Relaxed structures: I4/mmm In(110) on Pm-3m ErMg(110)

11 cells of In(110) on 6 of ErMg(110), with [3-31] along [001]; the film is strained by +2.1% and −3.8% in the plane and +2.2% along its normal. The learned potential PET-MAD placed the film on the substrate, for up to three pairs of terminations. DFT then relaxed up to 6 Å on each side of the interface, with the rest of the substrate held and the rest of the film rigid, and the same atoms of each slab alone.

The interface (Er30In55Mg30), relaxed in r2SCAN+rVV10:
115
Lattice="-7.497 0 0 -3.7485 -15.9036 0 0 0 35.84" pbc="T T F"
Mg -9.373 -13.263 6.545
Mg -5.624 -13.263 6.545
Mg -9.373 -7.962 6.545
Mg -5.624 -7.962 6.545
Mg -5.624 -2.66 6.545
Mg -1.876 -2.66 6.545
Er -7.498 -10.613 6.699
Er -3.749 -10.613 6.699
Er -7.498 -5.312 6.699
Er -3.749 -5.312 6.699
Er -7.498 -0.011 6.699
Er -3.749 -0.011 6.699
Er -7.502 -13.255 9.234
Er -3.754 -13.255 9.234
Er -7.502 -7.954 9.234
Er -3.754 -7.954 9.234
Er -7.502 -2.652 9.234
Er -3.753 -2.652 9.234
Mg -9.371 -10.602 9.318
Mg -5.623 -10.602 9.318
Mg -5.623 -5.301 9.318
Mg -1.874 -5.301 9.318
Mg -5.623 0 9.318
Mg -1.874 0 9.318
Mg -9.371 -13.253 11.968
Mg -5.623 -13.253 11.968
Er -7.497 -10.602 11.968
Er -3.749 -10.602 11.968
Mg -5.623 -7.952 11.968
Mg -1.874 -7.952 11.968
Er -7.497 -5.301 11.968
Er -3.749 -5.301 11.968
Mg -5.623 -2.651 11.968
Mg -1.874 -2.651 11.968
Er -3.749 0 11.968
Er 0 0 11.968
Mg -9.306 -15.886 14.592
Mg -5.681 -15.878 14.578
Er -3.742 -13.225 14.648
Mg -9.347 -10.556 14.589
Mg -5.663 -10.582 14.603
Er -7.467 -7.931 14.601
Er -3.771 -7.913 14.592
Mg -5.667 -5.271 14.627
Mg -1.829 -5.297 14.629
Er -3.75 -2.656 14.626
Er -7.506 -2.624 14.631
Er -7.507 -13.215 14.682
Er -3.762 -10.379 17.12
Er -7.493 -0.105 17.064
Mg -9.207 -7.893 17.178
Er -3.74 -5.413 17.177
Er -7.453 -15.688 17.311
Er -7.553 -10.7 17.29
Mg -5.826 -7.909 17.319
Er -7.5 -5.116 17.337
Mg -5.387 -2.605 17.322
Mg -2.084 -2.619 17.305
Mg -9.652 -13.208 17.385
Mg -5.358 -13.172 17.366
In -7.483 -13.172 19.482
In -3.67 -7.927 19.507
In -7.434 -2.439 19.5
In -9.587 -15.512 19.635
In -5.231 -15.334 19.669
In -5.561 -10.561 19.692
In -5.45 -5.092 19.734
In -9.719 -10.935 19.766
In -7.742 -7.926 19.788
In -2.033 -4.937 19.812
In -3.577 -1.889 19.907
In -10.578 -14.016 22.034
In -5.693 -8.326 22.097
In -7.277 -5.422 22.095
In -4.325 -11.253 22.244
In -2.76 -6.781 22.219
In -4.16 -3.896 22.217
In -1.168 -2.461 22.202
In -7.558 -12.458 22.29
In -8.884 -9.569 22.288
In -5.515 -1.004 22.298
In -6.134 -15.387 22.41
In -8.375 -14.723 24.615
In -5.308 -13.277 24.615
In -9.738 -11.831 24.615
In -6.671 -10.385 24.615
In -3.604 -8.939 24.615
In -8.034 -7.494 24.615
In -4.967 -6.048 24.615
In -1.9 -4.602 24.615
In -6.33 -3.156 24.615
In -3.263 -1.711 24.615
In -0.196 -0.265 24.615
In -6.159 -15.453 26.973
In -10.589 -14.007 26.973
In -7.522 -12.561 26.973
In -4.456 -11.115 26.973
In -8.886 -9.669 26.973
In -5.819 -8.224 26.973
In -2.752 -6.778 26.973
In -7.182 -5.332 26.973
In -4.115 -3.886 26.973
In -1.048 -2.441 26.973
In -5.478 -0.995 26.973
In -8.374 -14.725 29.349
In -5.307 -13.279 29.349
In -9.737 -11.833 29.349
In -6.67 -10.387 29.349
In -3.603 -8.941 29.349
In -8.033 -7.496 29.349
In -4.966 -6.05 29.349
In -1.899 -4.604 29.349
In -6.329 -3.158 29.349
In -3.262 -1.712 29.349
In -0.195 -0.267 29.349

The strained slab of I4/mmm In(110) alone (In55), relaxed in r2SCAN+rVV10:
55
Lattice="-7.497 0 0 -3.7485 -15.9036 0 0 0 23.04" pbc="T T F"
In -8.374 -14.682 6.722
In -5.307 -13.236 6.722
In -9.737 -11.791 6.722
In -6.67 -10.345 6.722
In -3.603 -8.899 6.722
In -8.033 -7.453 6.722
In -4.966 -6.008 6.722
In -1.899 -4.562 6.722
In -6.33 -3.116 6.722
In -3.263 -1.67 6.722
In -0.196 -0.224 6.722
In -6.159 -15.407 9.131
In -10.589 -13.961 9.131
In -7.522 -12.515 9.131
In -4.455 -11.069 9.131
In -8.885 -9.623 9.131
In -5.818 -8.178 9.131
In -2.751 -6.732 9.131
In -7.181 -5.286 9.131
In -4.114 -3.84 9.131
In -1.047 -2.394 9.131
In -5.477 -0.949 9.131
In -8.373 -14.682 11.52
In -5.306 -13.237 11.52
In -9.736 -11.791 11.52
In -6.669 -10.345 11.52
In -3.602 -8.899 11.52
In -8.032 -7.454 11.52
In -4.965 -6.008 11.52
In -1.898 -4.562 11.52
In -6.328 -3.116 11.52
In -3.261 -1.67 11.52
In -0.194 -0.225 11.52
In -6.158 -15.413 13.878
In -10.588 -13.967 13.878
In -7.521 -12.521 13.878
In -4.454 -11.075 13.878
In -8.884 -9.629 13.878
In -5.817 -8.184 13.878
In -2.75 -6.738 13.878
In -7.18 -5.292 13.878
In -4.113 -3.846 13.878
In -1.046 -2.4 13.878
In -5.476 -0.955 13.878
In -8.372 -14.684 16.254
In -5.305 -13.239 16.254
In -9.735 -11.793 16.254
In -6.668 -10.347 16.254
In -3.601 -8.901 16.254
In -8.031 -7.456 16.254
In -4.964 -6.01 16.254
In -1.897 -4.564 16.254
In -6.327 -3.118 16.254
In -3.261 -1.672 16.254
In -0.194 -0.227 16.254
